Relaxed structures: amorphous In55Ga21Sn14W10 oxide

A learned potential made each cell by melting and quenching, and DFT then relaxed it at 0 K.

A cell of the glass, with its volume free (Ga8In20O64Sn5W4), relaxed in r2SCAN+rVV10:
101
Lattice="11.002 0 0 0 11.002 0 0 0 11.002" pbc="T T T"
Ga 4.513 2.197 0.033
O 6.732 6.006 0.009
O 7.567 8.869 0.213
O 9.394 6.914 0.327
O 8.879 3.755 0.543
O 6.093 1.236 0.708
Ga 7.219 2.806 0.704
O 4.997 9.625 0.773
O 2.263 10.412 0.791
O 1.154 3.83 1.136
O 4.193 5.524 1.121
In 1.501 1.375 1.16
O 10.398 1.786 1.213
O 8.176 0.284 1.527
Sn 2.252 5.616 1.548
W 8.568 8.073 1.48
O 3.444 2.054 1.6
In 6.129 5.767 2.021
O 10.008 9.022 2.02
O 6.619 3.752 2.164
In 10.246 3.684 2.273
O 1.82 7.319 2.296
In 1.175 9.169 2.344
In 6.253 10.831 2.35
O 8.103 6.58 2.574
O 0.627 0.112 2.702
Sn 9.679 0.57 2.725
O 7.393 9.012 2.847
O 2.651 4.592 3.24
O 10.766 5.372 3.332
O 8.8 2.497 3.368
In 3.594 2.641 3.643
O 5.345 6.627 3.689
O 4.976 9.921 3.728
O 6.471 1.299 3.925
Ga 6.928 3.192 3.924
O 0.342 2.762 4.015
O 3.11 0.729 4.217
O 2.137 9.197 4.304
O 5.169 3.68 4.409
In 9.176 6.093 4.464
In 6.245 8.312 4.489
O 9.443 0.181 4.662
Sn 1.107 4.514 4.708
In 4.029 5.482 4.766
O 10.439 7.809 4.929
O 7.8 4.498 5.041
W 3.563 10.184 5.005
In 9.638 2.319 5.347
O 2.093 6.165 5.324
O 2.702 3.5 5.523
O 7.809 7.275 5.528
Ga 6.72 0.647 5.623
O 4.449 8.484 5.708
In 9.295 9.334 5.67
In 1.276 7.984 5.843
O 7.25 9.852 5.913
O 10.474 4.631 6.022
O 5.001 0.189 6.172
O 7.833 1.876 6.455
O 2.706 10.318 6.616
O 4.842 5.402 6.726
In 6.923 5.746 6.678
O 10.998 9.865 6.907
O 10.731 2.079 7.145
In 1.198 0.623 7.404
In 3.602 3.638 7.421
Ga 10.943 3.878 7.623
In 4.266 7.62 7.605
O 2.146 7.768 7.669
Ga 7.097 9.216 7.746
O 2.862 1.672 7.798
O 5.3 2.383 7.839
O 6.339 7.574 7.889
O 8.941 8.941 7.868
Sn 4.487 0.504 8.09
O 1.664 4.355 8.109
In 7.242 2.697 8.322
O 7.767 4.738 8.315
O 6.588 10.779 8.647
W 10.594 9.368 8.834
O 4.179 9.568 8.835
O 3.714 6.186 9.005
O 1.123 10.308 9.094
Ga 1.984 7.027 9.347
O 10.316 4.099 9.392
O 0.08 7.742 9.358
O 8.352 1.789 9.859
O 3.5 3.509 10.046
O 3.956 0.649 10.101
O 0.809 1.976 10.091
Sn 1.528 3.872 10.069
O 9.663 10.244 10.087
In 4.977 5.206 10.216
In 8.568 5.408 10.17
O 6.035 3.331 10.334
Ga 9.98 2.431 10.448
In 7.645 10.869 10.492
O 1.499 5.801 10.637
O 2.864 8.164 10.592
W 3.626 9.779 10.69

A cell of the glass, with its volume free (Ga8In20O61Sn5W3), relaxed in r2SCAN+rVV10:
97
Lattice="10.752 0 0 0 10.752 0 0 0 10.752" pbc="T T T"
O 5.28 3.371 0.185
O 7.996 2.516 0.301
In 2.065 7.71 0.341
O 0.523 9.18 0.434
O 9.182 5.975 0.5
O 5.945 8.438 0.622
O 2.644 2.841 0.824
O 2.595 10.711 1.121
O 6.63 5.873 1.232
O 9.566 0.629 1.329
O 8.67 8.483 1.334
Ga 7.187 9.592 1.425
O 5.243 0.996 1.598
O 1.457 6.148 1.559
Sn 0.631 10.672 1.74
In 10.549 5.033 1.85
Ga 8.11 6.836 2.031
Ga 8.531 1.993 2.112
In 5.604 4.104 2.203
O 4.041 5.496 2.172
In 5.032 7.362 2.179
O 3.106 8.167 2.158
In 3.267 1.514 2.353
O 9.557 3.409 2.716
O 1.202 1.543 2.858
O 7.093 2.739 3.06
O 6.871 7.758 3.139
O 7.267 10.416 3.191
Sn 2.45 5.742 3.346
O 9.301 6.068 3.271
O 1.255 9.645 3.33
O 4.435 2.782 3.611
O 1.028 4.336 3.564
In 5.765 1.085 3.693
O 3.859 10.578 3.731
O 9.308 1.093 3.96
W 2.848 9.048 4.034
Sn 0.085 2.591 4.13
O 6.131 5.139 4.129
O 4.343 7.891 4.316
O 9.561 9.109 4.266
In 8.088 4.472 4.412
O 1.561 7.229 4.361
W 8.425 10.359 4.795
In 10.234 7.205 4.864
O 3.359 5.115 5.036
In 6.339 7.27 5.045
O 9.45 3.327 5.535
In 4.909 3.775 5.525
O 6.631 0.869 5.588
O 8.378 6.289 5.674
O 2.469 9.394 5.749
O 7.411 9.037 5.819
O 0.991 2.17 5.866
O 3.99 1.771 6.3
O 8.989 0.253 6.424
O 6.892 3.823 6.376
Ga 2.84 5.545 6.739
Ga 2.306 1.563 6.942
In 7.927 2.09 6.89
O 1.032 5.207 6.926
O 10.593 7.846 6.852
O 5.789 6.789 6.969
In 10.695 3.448 7.266
In 5.166 0.548 7.415
O 4.101 4.378 7.449
O 3.015 7.242 7.385
In 7.482 5.663 7.465
In 1.59 8.77 7.601
O 1.965 0.054 7.944
In 7.692 9.267 7.907
Ga 0.007 6.355 7.952
O 5.551 9.375 8.011
Ga 4.627 7.752 8.127
O 9.448 5.092 8.23
O 1.722 2.735 8.36
O 6.706 1.427 8.518
O 9.303 2.465 8.521
O 9.366 9.818 8.984
O 7.831 7.499 9.098
O 6.812 5.016 9.324
O 4.239 1.035 9.427
In 4.651 4.617 9.41
O 0.613 7.26 9.401
O 2.88 8.865 9.497
O 4.754 6.718 9.686
O 2.504 4.736 9.798
Sn 2.557 0.05 9.899
In 9.259 0.892 9.974
In 8.627 4.256 10.067
W 1.611 3.213 10.196
O 0.892 1.262 10.315
Ga 6.512 6.872 10.331
In 9.637 8.12 10.294
Sn 5.982 1.512 10.529
O 7.305 0.003 10.73
O 0.001 3.822 10.731

A cell of the glass, with its volume free (Ga7In21O64Sn5W4), relaxed in r2SCAN+rVV10:
101
Lattice="10.9129 0 0 0 10.9129 0 0 0 10.9129" pbc="T T T"
O 0.579 4.563 0.11
O 7.982 6.403 0.429
Sn 1.396 10.041 0.391
Ga 9.728 5.421 0.514
O 4.495 0.784 0.561
O 1.182 1.086 0.928
In 2.525 4.753 1.149
Sn 7.145 8.236 1.075
O 1.298 8.168 1.202
O 8.584 4.002 1.298
O 10.483 9.936 1.334
In 6.431 0.731 1.512
In 6.537 5.114 1.575
Sn 10.373 0.983 1.993
O 4.443 4.787 2.183
O 10.457 6.162 2.196
W 10.628 8.037 2.187
O 6.422 9.739 2.244
O 8.831 8.318 2.284
O 8.352 1.227 2.361
O 2.38 10.416 2.438
O 6.408 6.939 2.533
O 3.184 2.21 2.754
O 10.563 2.868 2.906
O 6.566 3.393 2.855
O 1.997 5.407 3.071
Sn 8.546 3.046 3.204
Ga 4.775 3.103 3.267
O 5.248 1.135 3.368
W 3.268 0.528 3.545
O 10.794 0.254 3.806
Ga 3.664 5.595 3.804
O 0.232 8.438 3.801
In 0.102 4.871 3.896
O 8.777 4.852 4.074
O 4.209 10.039 4.378
In 6.36 10.46 4.416
In 6.862 7.219 4.466
O 4.206 4.051 4.76
O 4.549 6.783 4.85
O 2.51 1.054 5.138
In 9.869 9.656 5.138
O 8.225 10.888 5.086
O 8.764 7.849 5.211
In 0.136 1.656 5.264
O 8.966 2.53 5.287
O 0.871 3.539 5.357
O 0.38 6.288 5.474
O 6.197 8.78 5.661
Ga 8.033 4.235 5.759
O 7.029 5.876 6.016
In 4.058 8.603 5.979
O 1.929 8.554 6.117
O 5.889 0.417 6.405
O 6.583 3.246 6.364
In 5.123 4.922 6.443
O 0.019 10.879 6.546
In 7.752 1.365 6.719
O 2.743 5.944 6.723
Ga 8.835 6.812 6.721
In 4.131 1.352 6.773
O 9.279 4.99 6.91
W 1.246 7.027 6.86
In 1.809 4.012 7.084
O 3.685 3.297 7.383
O 10.399 7.786 7.403
O 3.462 10.414 7.527
In 6.545 9.258 7.743
O 4.867 7.95 7.791
In 1.429 10.181 7.909
O 8.223 10.474 7.938
Ga 9.923 3.927 8.249
O 0.666 5.467 8.21
O 0.499 2.804 8.262
O 7.888 7.468 8.251
O 8.624 2.418 8.458
O 5.258 5.326 8.474
O 1.789 7.81 8.653
O 4.902 1.624 8.885
In 9.59 8.324 9.307
O 2.296 0.746 9.45
In 4.548 3.643 9.429
In 6.909 6.068 9.491
O 5.48 9.99 9.48
In 3.927 7.699 9.605
O 0.051 10.008 9.568
O 9.002 4.706 9.687
W 4.145 0.223 9.822
In 8.907 0.235 9.76
Ga 1.148 6.258 9.856
In 1.086 2.462 10.267
Sn 8.123 3.01 10.438
O 3.128 9.504 10.449
O 2.875 6.13 10.497
O 8.175 9.284 10.547
O 7.19 1.268 10.607
O 6.339 4.082 10.591
O 10.493 6.985 10.555
O 2.999 3.278 10.677
O 5.716 7.403 10.706
O 9.846 1.812 10.86

A cell of the glass, with its volume free (Ga8In20O64Sn5W4), relaxed in r2SCAN+rVV10:
101
Lattice="10.852 0 0 0 10.852 0 0 0 10.852" pbc="T T T"
In 0.947 4.718 0.045
O 2.557 3.524 0.265
O 5.957 0.071 0.516
In 6.088 2.297 0.509
O 6.6 4.368 0.704
O 2.319 0.671 0.813
O 0.328 9.074 0.844
O 3.725 9.091 0.826
O 8.27 6.884 1.005
In 8.01 10.774 1.016
O 9.981 4.233 1.31
O 4.711 6.024 1.261
In 3.048 7.148 1.508
O 10.099 0.647 1.749
O 1.256 6.018 1.716
O 7.665 1.838 1.856
In 2.655 2.451 1.998
O 4.757 2.787 2.22
O 8.484 9.305 2.45
In 9.501 2.478 2.612
O 6.268 8.177 2.614
In 3.327 10.152 2.563
In 5.525 4.759 2.671
W 7.89 7.313 2.672
In 10.515 9.582 2.778
Sn 10.824 5.305 3.015
O 1.016 3.311 3.064
O 7.311 5.728 3.245
O 5.264 10.713 3.292
O 9.804 7.116 3.358
O 3.011 8.104 3.373
O 1.409 10.299 3.456
O 3.119 1.251 3.697
O 9.485 4.143 4.002
Ga 6.379 9.468 4.015
In 5.121 1.714 4.224
O 4.295 5.824 4.337
O 5.741 3.7 4.578
O 1.313 5.524 4.555
Ga 1.781 0.599 4.828
O 9.22 1.673 4.763
O 7.785 7.958 4.79
O 9.933 10.008 4.839
Ga 1.437 3.669 4.94
Sn 2.687 7.049 5.064
O 7.399 10.695 5.065
O 3.239 3.4 5.336
O 5.328 8.76 5.408
In 9.733 7.708 5.537
O 0.902 8.028 5.457
O 0.925 1.993 5.575
Ga 9.286 3.341 5.689
W 8.926 0.221 5.925
W 4.582 4.548 5.853
Ga 6.52 7.566 6.112
O 5.141 0.99 6.252
O 2.314 10.661 6.389
O 0.017 4.059 6.497
O 6.032 5.879 6.458
O 7.726 3.215 6.606
O 3.212 5.652 6.612
In 4.29 10.005 6.723
O 9.184 6.208 6.907
O 3.2 8.17 6.911
O 9.732 9.609 7.149
In 1.153 9.159 7.22
O 9.732 1.475 7.287
O 5.177 3.639 7.3
O 7.694 0.066 7.596
O 7.316 8.29 7.631
In 0.814 2.403 7.715
In 7.481 4.918 7.694
In 6.064 1.785 7.922
Sn 10.661 5.448 8.07
O 0.958 7.189 8.13
O 2.674 1.988 8.371
In 3.25 6.711 8.511
W 8.318 9.396 8.674
O 1.422 4.4 8.775
O 4.629 10.247 8.813
O 9.267 4.075 8.872
Ga 9.1 1.959 9.055
O 4.218 5.016 9.312
O 9.636 8.37 9.288
O 1.383 9.827 9.273
Ga 3.345 3.432 9.397
O 7.126 5.844 9.447
O 7.344 2.277 9.479
In 3.149 0.511 9.747
O 0.018 2.021 9.726
O 4.951 7.469 9.652
O 4.698 2.113 9.793
O 9.054 0.067 9.9
O 10.405 6.087 10.102
Sn 0.574 7.921 10.103
O 7.287 9.079 10.174
Ga 5.529 5.742 10.43
O 2.256 6.905 10.396
Sn 5.305 9.23 10.46
In 0.294 0.231 10.802
In 8.521 5.02 10.769

A cell of the glass, with its volume free (Ga8In20O63Sn6W3), relaxed in r2SCAN+rVV10:
100
Lattice="10.9547 0 0 0 10.9547 0 0 0 10.9547" pbc="T T T"
O 0.955 0.212 0.072
In 6.887 0.194 0.24
O 1.131 4.193 0.424
Sn 1.016 7.287 0.494
O 9.246 10.657 0.455
O 8.997 4.762 0.695
In 7.062 7.751 0.711
O 10.275 8.453 0.694
O 4.929 0.99 0.814
O 10.067 2.234 1.087
O 6.398 5.685 1.066
O 7.17 2.945 1.373
O 3.716 4.361 1.56
Ga 3.659 8.936 1.68
O 5.118 7.771 1.784
In 3.51 2.315 1.905
O 1.981 8.322 1.885
In 10.605 4.192 1.972
Ga 7.58 4.633 2.113
O 0.092 6.475 2.182
O 7.413 0.423 2.285
In 9.552 0.528 2.409
O 7.931 8.097 2.514
Ga 9.779 8.057 2.616
In 4.766 5.78 2.66
O 2.082 1.284 2.975
Sn 6.493 2.06 3.058
O 4.41 9.89 3.063
O 8.967 4.337 3.301
O 10.252 9.71 3.36
O 6.188 4.14 3.498
O 4.648 1.814 3.583
O 0.9 4.248 3.643
In 6.058 8.644 3.693
O 10.031 1.887 3.856
O 3.095 6.335 4.016
Sn 1.007 6.214 4.055
O 5.978 6.648 4.146
In 3.407 0.184 4.306
O 10.035 7.04 4.39
In 0.986 2.245 4.502
O 7.04 10.211 4.681
O 7.538 1.918 4.793
Ga 9.034 3.26 4.863
O 1.635 8.154 4.864
In 0.069 9.513 5.299
O 4.336 8.59 5.412
O 1.466 0.141 5.467
In 6.248 5.16 5.558
W 3.163 7.337 5.747
O 8.275 4.75 5.798
W 7.727 0.311 5.968
O 2.31 2.879 5.993
O 9.445 10.873 6.045
O 1.37 5.917 6.06
O 4.26 0.552 6.173
O 10.392 2.951 6.199
Sn 9.163 6.556 6.153
O 4.261 5.993 6.397
O 7.362 7.14 6.703
O 10.233 8.24 6.834
In 2.372 1.139 7.129
In 1.032 4.113 7.134
O 7.879 1.809 7.206
O 5.593 3.917 7.152
O 6.896 10.348 7.306
O 2.521 7.795 7.494
O 10.186 5.583 7.63
Ga 4.913 10.612 7.607
In 9.829 1.783 7.946
Ga 4.347 4.988 8.031
In 0.599 7.239 8.1
O 4.94 8.888 8.102
O 0.959 2.12 8.371
In 6.803 8.123 8.438
In 6.452 2.614 8.575
O 2.543 4.729 8.566
O 2.943 10.732 8.559
O 5.213 0.975 8.928
O 10.132 10.717 8.869
O 5.159 6.486 9.054
In 3.577 8.089 9.383
O 9.879 3.205 9.518
O 7.477 4.175 9.533
In 9.306 5.342 9.591
O 4.791 4.066 9.823
O 0.999 8.732 9.764
O 0.163 6.292 9.928
O 7.74 6.815 9.853
O 7.752 1.547 9.951
Sn 3.719 0.528 10.24
Ga 6.212 5.349 10.165
O 6.742 9.287 10.338
W 10.675 10.034 10.434
In 0.631 2.335 10.503
Sn 2.955 4.535 10.616
O 2.839 6.597 10.734
O 2.768 2.255 10.763
Ga 8.545 2.904 10.949
O 3.716 9.563 10.88

A cell of the glass, with its volume free (Ga8In20O64Sn5W4), relaxed in r2SCAN+rVV10:
101
Lattice="10.8627 0 0 0 10.8627 0 0 0 10.8627" pbc="T T T"
O 10.659 2.551 0.073
Sn 2.378 6.212 0.17
In 3.732 10.855 0.419
O 1.651 4.371 0.53
O 6.817 8.455 0.464
In 0.338 8.981 0.633
O 9.738 5.029 0.679
O 4.236 6.366 0.925
O 7.035 5.745 1.161
O 7.505 2.933 1.448
O 1.891 7.771 1.404
Ga 5.922 1.814 1.471
O 9.542 8.028 1.503
O 10.141 10.785 1.509
Ga 8.845 6.342 1.631
In 8.17 9.65 1.613
O 1.995 10.345 1.596
Ga 0.196 3.821 1.683
In 5.735 7.434 1.95
O 4.473 9.118 2.035
O 4.938 3.418 2.075
O 4.408 0.896 2.32
O 1.334 2.39 2.261
O 7.094 0.525 2.467
O 1.105 5.336 2.724
In 6.548 4.49 2.913
Sn 2.697 8.899 2.944
In 0.706 0.516 3.043
In 3.246 2.578 2.971
In 8.561 1.969 3.079
O 9.836 3.613 3.157
O 7.093 8.645 3.189
O 8.421 6.021 3.449
In 5.62 10.257 3.498
O 5.644 6.167 3.708
O 3.036 7.024 3.77
O 1.073 9.313 4.061
O 9.844 0.783 4.164
O 7.115 2.944 4.293
W 1.84 5.729 4.29
O 2.249 1.288 4.456
O 2.517 4.031 4.575
Ga 7.773 7.42 4.644
O 3.863 9.716 4.594
In 9.335 4.732 4.932
O 0.239 6.243 4.99
O 9.203 8.551 5.095
O 6.591 0.001 5.31
In 4.717 6.73 5.482
In 8.802 10.491 5.501
Ga 3.36 0.282 5.672
O 6.329 8.027 5.651
In 0.303 8.311 5.798
O 4.497 1.857 5.885
In 1.526 2.642 5.971
Sn 6.551 2.002 6.085
O 8.12 6.056 6.07
O 2.647 6.196 6.086
O 10.549 3.515 6.153
O 8.386 1.213 6.654
O 7.574 3.597 6.794
O 1.919 0.747 6.905
O 5.147 5.19 6.878
In 5.916 9.584 6.897
O 10.378 10.091 6.996
O 4.346 8.024 7.243
O 1.706 9.071 7.334
O 4.088 10.498 7.424
O 10.772 7.015 7.489
In 9.338 2.747 7.678
Sn 7.037 5.298 7.671
O 2.574 3.217 7.76
In 3.213 5.253 7.801
O 6.064 1.446 8.033
In 4.045 1.693 8.25
W 0.75 10.711 8.164
O 0.292 1.665 8.474
W 3.3 8.804 8.501
O 7.103 9.747 8.547
O 9.013 4.852 8.655
O 0.702 4.784 8.89
O 6.337 6.775 8.917
W 10.329 6.255 8.995
O 2.74 7.203 9.161
O 2.177 10.206 9.333
O 6.574 4.115 9.411
Ga 7.014 0.644 9.467
O 8.528 1.987 9.472
O 8.958 7.372 9.473
Ga 7.281 8.229 9.605
Sn 1.506 3.119 9.779
O 3.506 4.831 9.761
O 10.652 10.292 9.761
O 4.355 9.301 9.878
O 2.962 1.761 10.073
O 0.531 7.023 10.32
In 5.441 5.43 10.429
In 8.316 3.808 10.568
Ga 9.755 0.887 10.682
O 5.564 1.015 10.683
O 8.163 10.791 10.747
